Relaxed structures from a DFT study of HexSH adsorbed on diamond(100)-(2×1), with one H on each dimer atom

They can include metastable forms and reference structures, such as a clean host or a free molecule. Learned potentials proposed many of the starting structures, and made any amorphous part.

A slab (C134H46S), relaxed in r2SCAN+rVV10 with the first 64 atoms held:
181
Lattice="10.0616 0 0 0 10.0616 0 0 0 32" pbc="T T F"
H 0 0.053 5.001
H 2.515 0.054 5
H 5.031 0.055 5
H 7.546 0.054 5
H 0 2.539 5.028
H 2.516 2.54 5.028
H 5.031 2.541 5.029
H 7.546 2.54 5.028
H 0 5.085 5
H 2.516 5.085 5
H 5.031 5.085 5.001
H 7.546 5.085 5
H 0 7.57 5.028
H 2.517 7.57 5.029
H 5.031 7.57 5.028
H 7.545 7.57 5.029
C 0 0.473 6.012
C 2.515 0.473 6.011
C 5.031 0.474 6.012
C 7.546 0.473 6.011
C 0 2.096 6.029
C 2.515 2.097 6.029
C 5.031 2.097 6.03
C 7.546 2.097 6.029
C 0 5.504 6.012
C 2.515 5.504 6.012
C 5.031 5.504 6.012
C 7.546 5.504 6.012
C 0 7.127 6.03
C 2.516 7.127 6.03
C 5.031 7.127 6.029
C 7.546 7.127 6.03
C 1.258 0.11 6.818
C 3.773 0.11 6.818
C 6.288 0.11 6.818
C 8.804 0.11 6.818
C 1.258 2.446 6.843
C 3.773 2.446 6.844
C 6.289 2.446 6.844
C 8.804 2.446 6.843
C 1.258 5.141 6.818
C 3.773 5.141 6.819
C 6.288 5.141 6.819
C 8.804 5.141 6.818
C 1.258 7.477 6.843
C 3.774 7.477 6.843
C 6.288 7.477 6.843
C 8.804 7.477 6.843
C 1.258 3.808 7.638
C 3.773 3.808 7.638
C 6.289 3.808 7.638
C 8.804 3.808 7.638
C 1.258 8.839 7.638
C 3.773 8.839 7.638
C 6.288 8.839 7.638
C 8.804 8.839 7.638
C 1.258 1.258 7.823
C 3.773 1.258 7.823
C 6.288 1.258 7.823
C 8.804 1.258 7.823
C 1.258 6.289 7.823
C 3.773 6.289 7.824
C 6.288 6.289 7.824
C 8.804 6.289 7.823
C 0 3.809 8.563
C 2.515 3.809 8.563
C 5.031 3.809 8.563
C 7.546 3.809 8.563
C 0 8.839 8.563
C 2.515 8.839 8.563
C 5.031 8.839 8.563
C 7.546 8.839 8.563
C 0 1.261 8.675
C 2.515 1.261 8.675
C 5.031 1.261 8.675
C 7.546 1.261 8.675
C 0 6.292 8.675
C 2.515 6.292 8.675
C 5.031 6.292 8.675
C 7.546 6.292 8.675
C 0 2.555 9.457
C 2.515 2.555 9.457
C 5.031 2.555 9.456
C 7.546 2.555 9.457
C 0 7.587 9.457
C 2.515 7.587 9.457
C 5.031 7.587 9.457
C 7.546 7.587 9.457
C 0 0.008 9.569
C 2.515 0.008 9.569
C 5.031 0.008 9.569
C 7.546 0.008 9.569
C 0 5.039 9.569
C 2.515 5.039 9.568
C 5.031 5.039 9.569
C 7.546 5.039 9.569
C 1.258 2.558 10.308
C 3.774 2.558 10.307
C 6.289 2.558 10.308
C 8.804 2.558 10.308
C 1.257 7.589 10.309
C 3.773 7.589 10.307
C 6.289 7.589 10.309
C 8.804 7.589 10.308
C 1.258 0.009 10.494
C 3.773 0.009 10.494
C 6.289 0.009 10.495
C 8.804 0.009 10.495
C 1.258 5.04 10.494
C 3.773 5.04 10.493
C 6.288 5.04 10.494
C 8.804 5.04 10.494
C 1.258 1.371 11.289
C 3.773 1.371 11.289
C 6.289 1.371 11.29
C 8.804 1.371 11.29
C 1.257 3.707 11.312
C 3.774 3.707 11.311
C 6.289 3.707 11.313
C 8.803 3.707 11.312
C 1.257 6.401 11.29
C 3.773 6.402 11.288
C 6.289 6.402 11.29
C 8.803 6.402 11.289
C 1.257 8.738 11.314
C 3.773 8.738 11.312
C 6.289 8.738 11.313
C 8.803 8.737 11.314
C 0 1.722 12.102
C 2.516 1.721 12.102
C 5.031 1.722 12.103
C 7.546 1.722 12.103
C -0.001 3.345 12.119
C 2.516 3.343 12.116
C 5.031 3.345 12.118
C 7.546 3.345 12.12
C 2.516 6.752 12.101
C 5.03 6.753 12.102
C 7.546 6.751 12.105
C 10.061 6.751 12.104
C -0.001 8.374 12.12
C 2.516 8.375 12.119
C 5.03 8.376 12.118
C 7.546 8.374 12.121
H 0 1.28 13.105
H 2.516 1.282 13.105
H 5.031 1.282 13.106
H 7.546 1.28 13.106
H 2.521 3.761 13.127
H 5.033 3.766 13.129
H 7.55 3.769 13.131
H 10.051 3.767 13.128
H 2.521 6.312 13.103
H 5.028 6.311 13.103
H 7.551 6.311 13.107
H 10.05 6.311 13.105
H 2.517 8.794 13.132
H 5.027 8.8 13.127
H 7.546 8.793 13.133
H 10.06 8.793 13.132
H 1.359 4.901 14.497
H 5.901 5.256 14.965
H 5.798 7.774 14.993
H 3.679 3.945 15.112
H 3.687 6.406 15.274
C 1.17 5.165 15.54
H 9.365 3.681 15.634
H 1.361 6.236 15.637
H 7.321 7.181 15.658
C 6.242 7.207 15.816
S 9.449 5.002 15.87
C 5.654 5.805 15.883
C 3.538 4.41 16.096
C 4.141 5.811 16.076
H 1.722 3.313 16.461
C 2.057 4.356 16.475
H 6.122 5.245 16.702
H 6.048 7.757 16.74
H 4.098 3.792 16.805
H 3.899 6.328 17.014
H 1.916 4.712 17.5

A slab (C134H46S), relaxed in r2SCAN+rVV10 with the first 64 atoms held:
181
Lattice="10.0616 0 0 0 10.0616 0 0 0 32" pbc="T T F"
H 0 0.053 5.001
H 2.515 0.054 5
H 5.031 0.055 5
H 7.546 0.054 5
H 0 2.539 5.028
H 2.516 2.54 5.028
H 5.031 2.541 5.029
H 7.546 2.54 5.028
H 0 5.085 5
H 2.516 5.085 5
H 5.031 5.085 5.001
H 7.546 5.085 5
H 0 7.57 5.028
H 2.517 7.57 5.029
H 5.031 7.57 5.028
H 7.545 7.57 5.029
C 0 0.473 6.012
C 2.515 0.473 6.011
C 5.031 0.474 6.012
C 7.546 0.473 6.011
C 0 2.096 6.029
C 2.515 2.097 6.029
C 5.031 2.097 6.03
C 7.546 2.097 6.029
C 0 5.504 6.012
C 2.515 5.504 6.012
C 5.031 5.504 6.012
C 7.546 5.504 6.012
C 0 7.127 6.03
C 2.516 7.127 6.03
C 5.031 7.127 6.029
C 7.546 7.127 6.03
C 1.258 0.11 6.818
C 3.773 0.11 6.818
C 6.288 0.11 6.818
C 8.804 0.11 6.818
C 1.258 2.446 6.843
C 3.773 2.446 6.844
C 6.289 2.446 6.844
C 8.804 2.446 6.843
C 1.258 5.141 6.818
C 3.773 5.141 6.819
C 6.288 5.141 6.819
C 8.804 5.141 6.818
C 1.258 7.477 6.843
C 3.774 7.477 6.843
C 6.288 7.477 6.843
C 8.804 7.477 6.843
C 1.258 3.808 7.638
C 3.773 3.808 7.638
C 6.289 3.808 7.638
C 8.804 3.808 7.638
C 1.258 8.839 7.638
C 3.773 8.839 7.638
C 6.288 8.839 7.638
C 8.804 8.839 7.638
C 1.258 1.258 7.823
C 3.773 1.258 7.823
C 6.288 1.258 7.823
C 8.804 1.258 7.823
C 1.258 6.289 7.823
C 3.773 6.289 7.824
C 6.288 6.289 7.824
C 8.804 6.289 7.823
C 0 3.809 8.563
C 2.516 3.809 8.563
C 5.031 3.809 8.563
C 7.546 3.809 8.563
C 0 8.839 8.563
C 2.515 8.839 8.563
C 5.031 8.839 8.563
C 7.546 8.839 8.563
C 0 1.261 8.675
C 2.515 1.261 8.675
C 5.03 1.261 8.675
C 7.546 1.261 8.675
C 0 6.292 8.675
C 2.515 6.292 8.675
C 5.031 6.292 8.675
C 7.546 6.292 8.675
C 0 2.556 9.456
C 2.516 2.556 9.456
C 5.031 2.556 9.456
C 7.546 2.556 9.456
C 0 7.587 9.457
C 2.515 7.587 9.457
C 5.03 7.587 9.457
C 7.546 7.587 9.457
C 0 0.008 9.569
C 2.515 0.008 9.569
C 5.031 0.008 9.569
C 7.546 0.008 9.569
C 0 5.039 9.569
C 2.515 5.039 9.569
C 5.031 5.039 9.569
C 7.546 5.039 9.569
C 1.258 2.558 10.307
C 3.773 2.558 10.308
C 6.288 2.558 10.307
C 8.804 2.558 10.308
C 1.258 7.589 10.309
C 3.773 7.59 10.308
C 6.288 7.589 10.308
C 8.804 7.589 10.309
C 1.258 0.009 10.494
C 3.773 0.009 10.494
C 6.288 0.009 10.494
C 8.804 0.009 10.494
C 1.258 5.04 10.494
C 3.773 5.04 10.494
C 6.288 5.04 10.494
C 8.804 5.04 10.494
C 1.258 1.372 11.287
C 3.773 1.371 11.289
C 6.288 1.371 11.289
C 8.805 1.371 11.288
C 1.258 3.707 11.311
C 3.773 3.707 11.312
C 6.288 3.707 11.311
C 8.804 3.707 11.313
C 1.258 6.402 11.29
C 3.773 6.402 11.289
C 6.288 6.402 11.289
C 8.804 6.402 11.29
C 1.258 8.738 11.314
C 3.772 8.738 11.314
C 6.288 8.738 11.313
C 8.804 8.738 11.314
C 0.001 1.719 12.102
C 2.515 1.721 12.103
C 5.031 1.722 12.102
C 7.546 1.721 12.101
C 0.001 3.343 12.118
C 2.515 3.344 12.119
C 5.031 3.345 12.117
C 7.545 3.344 12.117
C 0 6.753 12.104
C 2.515 6.753 12.103
C 5.03 6.753 12.101
C 7.546 6.753 12.103
C 0 8.376 12.122
C 2.515 8.376 12.121
C 5.03 8.376 12.12
C 7.546 8.376 12.12
H 0.01 1.271 13.1
H 2.511 1.278 13.104
H 5.031 1.281 13.106
H 7.544 1.277 13.103
H 0.007 3.771 13.128
H 2.514 3.767 13.129
H 5.033 3.767 13.127
H 7.539 3.765 13.128
H -0.001 6.312 13.107
H 2.517 6.311 13.106
H 5.028 6.314 13.104
H 7.544 6.313 13.106
H 0.002 8.798 13.132
H 2.513 8.796 13.132
H 5.03 8.794 13.131
H 7.547 8.794 13.132
H 9.019 2.503 14.627
H 5.479 5.141 14.876
H 7.991 4.857 14.986
H 4.016 3.1 15.149
H 1.488 2.449 15.332
H 6.522 2.93 15.43
H 3.176 4.575 15.642
C 9.197 2.375 15.697
S 0.724 1.518 15.93
C 4.015 3.916 15.879
C 5.34 4.666 15.855
C 7.865 4.516 16.021
H 8.453 1.664 16.061
C 6.54 3.77 16.136
H 9.995 4.295 16.224
C 9.096 3.705 16.431
H 7.823 5.423 16.634
H 5.317 5.483 16.584
H 3.825 3.477 16.862
H 6.445 3.332 17.138
H 9.091 3.52 17.509

A slab (C134H46S), relaxed in r2SCAN+rVV10 with the first 64 atoms held:
181
Lattice="10.0616 0 0 0 10.0616 0 0 0 32" pbc="T T F"
H 0 0.053 5.001
H 2.515 0.054 5
H 5.031 0.055 5
H 7.546 0.054 5
H 0 2.539 5.028
H 2.516 2.54 5.028
H 5.031 2.541 5.029
H 7.546 2.54 5.028
H 0 5.085 5
H 2.516 5.085 5
H 5.031 5.085 5.001
H 7.546 5.085 5
H 0 7.57 5.028
H 2.517 7.57 5.029
H 5.031 7.57 5.028
H 7.545 7.57 5.029
C 0 0.473 6.012
C 2.515 0.473 6.011
C 5.031 0.474 6.012
C 7.546 0.473 6.011
C 0 2.096 6.029
C 2.515 2.097 6.029
C 5.031 2.097 6.03
C 7.546 2.097 6.029
C 0 5.504 6.012
C 2.515 5.504 6.012
C 5.031 5.504 6.012
C 7.546 5.504 6.012
C 0 7.127 6.03
C 2.516 7.127 6.03
C 5.031 7.127 6.029
C 7.546 7.127 6.03
C 1.258 0.11 6.818
C 3.773 0.11 6.818
C 6.288 0.11 6.818
C 8.804 0.11 6.818
C 1.258 2.446 6.843
C 3.773 2.446 6.844
C 6.289 2.446 6.844
C 8.804 2.446 6.843
C 1.258 5.141 6.818
C 3.773 5.141 6.819
C 6.288 5.141 6.819
C 8.804 5.141 6.818
C 1.258 7.477 6.843
C 3.774 7.477 6.843
C 6.288 7.477 6.843
C 8.804 7.477 6.843
C 1.258 3.808 7.638
C 3.773 3.808 7.638
C 6.289 3.808 7.638
C 8.804 3.808 7.638
C 1.258 8.839 7.638
C 3.773 8.839 7.638
C 6.288 8.839 7.638
C 8.804 8.839 7.638
C 1.258 1.258 7.823
C 3.773 1.258 7.823
C 6.288 1.258 7.823
C 8.804 1.258 7.823
C 1.258 6.289 7.823
C 3.773 6.289 7.824
C 6.288 6.289 7.824
C 8.804 6.289 7.823
C 0 3.809 8.563
C 2.515 3.808 8.563
C 5.031 3.808 8.563
C 7.546 3.809 8.563
C 0 8.839 8.563
C 2.515 8.839 8.563
C 5.031 8.84 8.563
C 7.546 8.839 8.563
C 0 1.261 8.675
C 2.515 1.261 8.675
C 5.03 1.261 8.675
C 7.546 1.261 8.674
C 0 6.292 8.675
C 2.515 6.292 8.675
C 5.03 6.292 8.675
C 7.546 6.292 8.675
C 0 2.556 9.456
C 2.515 2.556 9.457
C 5.03 2.556 9.457
C 7.546 2.556 9.456
C 0 7.586 9.457
C 2.515 7.587 9.457
C 5.031 7.587 9.457
C 7.546 7.587 9.457
C 0 0.008 9.568
C 2.515 0.008 9.569
C 5.031 0.009 9.569
C 7.546 0.008 9.568
C 0 5.039 9.569
C 2.515 5.039 9.569
C 5.031 5.039 9.569
C 7.546 5.039 9.569
C 1.258 2.558 10.308
C 3.773 2.558 10.309
C 6.288 2.558 10.307
C 8.803 2.558 10.307
C 1.258 7.589 10.308
C 3.773 7.589 10.309
C 6.289 7.589 10.308
C 8.804 7.589 10.308
C 1.258 0.009 10.494
C 3.773 0.009 10.495
C 6.289 0.009 10.493
C 8.804 0.009 10.493
C 1.258 5.039 10.494
C 3.773 5.039 10.495
C 6.289 5.039 10.494
C 8.804 5.04 10.494
C 1.258 1.371 11.288
C 3.773 1.371 11.29
C 6.288 1.372 11.288
C 8.803 1.371 11.288
C 1.258 3.706 11.313
C 3.773 3.706 11.314
C 6.288 3.707 11.312
C 8.804 3.707 11.313
C 1.258 6.401 11.29
C 3.773 6.401 11.29
C 6.289 6.402 11.289
C 8.804 6.402 11.289
C 1.257 8.738 11.313
C 3.773 8.738 11.314
C 6.289 8.738 11.312
C 8.805 8.738 11.312
C -0.001 1.721 12.1
C 2.515 1.722 12.102
C 5.032 1.722 12.102
C 7.546 1.722 12.102
C 0 3.344 12.119
C 2.515 3.344 12.121
C 5.031 3.344 12.12
C 7.545 3.345 12.118
C 0 6.752 12.103
C 2.515 6.752 12.103
C 5.031 6.752 12.103
C 7.547 6.752 12.103
C 0 8.376 12.12
C 2.515 8.374 12.119
C 5.032 8.374 12.117
C 7.547 8.375 12.118
H 2.512 1.284 13.106
H 5.035 1.289 13.107
H 7.544 1.281 13.104
H 10.059 1.277 13.1
H 0.003 3.763 13.13
H 2.515 3.759 13.134
H 5.031 3.759 13.133
H 7.542 3.767 13.128
H 0 6.311 13.106
H 2.515 6.311 13.105
H 5.031 6.311 13.105
H 7.547 6.312 13.106
H 0 8.796 13.132
H 2.507 8.791 13.132
H 5.038 8.793 13.13
H 7.551 8.797 13.129
H 3.868 9.857 14.621
H 8.829 0.569 15.019
H 0.975 2.032 14.955
H 8.703 3.024 14.956
H 6.54 9.323 15.113
H 6.559 1.687 15.384
H 0.942 3.62 15.72
S 3.811 0.503 15.763
C 9.12 2.538 15.846
C 0.579 2.594 15.805
C 8.569 1.119 15.934
C 7.06 1.081 16.147
C 6.495 9.729 16.13
H 1.013 2.158 16.707
H 8.756 3.115 16.704
H 4.755 8.561 16.693
H 7.131 9.079 16.745
C 5.075 9.603 16.663
H 9.065 0.586 16.754
H 6.824 1.555 17.109
H 5.019 9.988 17.685
